Relaxed surfaces of HgBeTe2 (I-42d)

Miller indices refer to the conventional cell with roughly a = 6.1 Å, c = 11.8 Å. A slab's termination, or an adsorbate's site, needn't be the most stable one. Unless it was free, the lattice is the bulk crystal's, which may come from another functional.

A (001) slab (6 Be, 6 Hg and 12 Te atoms), relaxed in r2SCAN+rVV10 with the first 14 atoms held:
24
Lattice="6.1267 0 0 0 6.1267 0 0 0 31.9663" pbc="T T F"
Te 4.595 1.213 11.557
Te 1.532 4.914 11.557
Be 0 0 13.032
Hg 3.063 3.063 13.032
Te 1.213 1.532 14.508
Te 4.914 4.595 14.508
Hg 3.063 0 15.983
Be 0 3.063 15.983
Te 4.595 1.851 17.459
Te 1.532 4.276 17.459
Hg 0 0 18.934
Be 3.063 3.063 18.934
Te 1.851 1.532 20.41
Te 4.276 4.595 20.41
Hg 0 0 8.223
Te 2.019 1.645 8.512
Te 4.108 4.482 8.512
Hg 0 3.063 10.039
Be 3.063 0 10.063
Be 3.063 0 21.905
Hg 0 3.063 21.905
Be 0 0 23.491
Te 4.385 1.395 23.487
Te 1.741 4.732 23.487
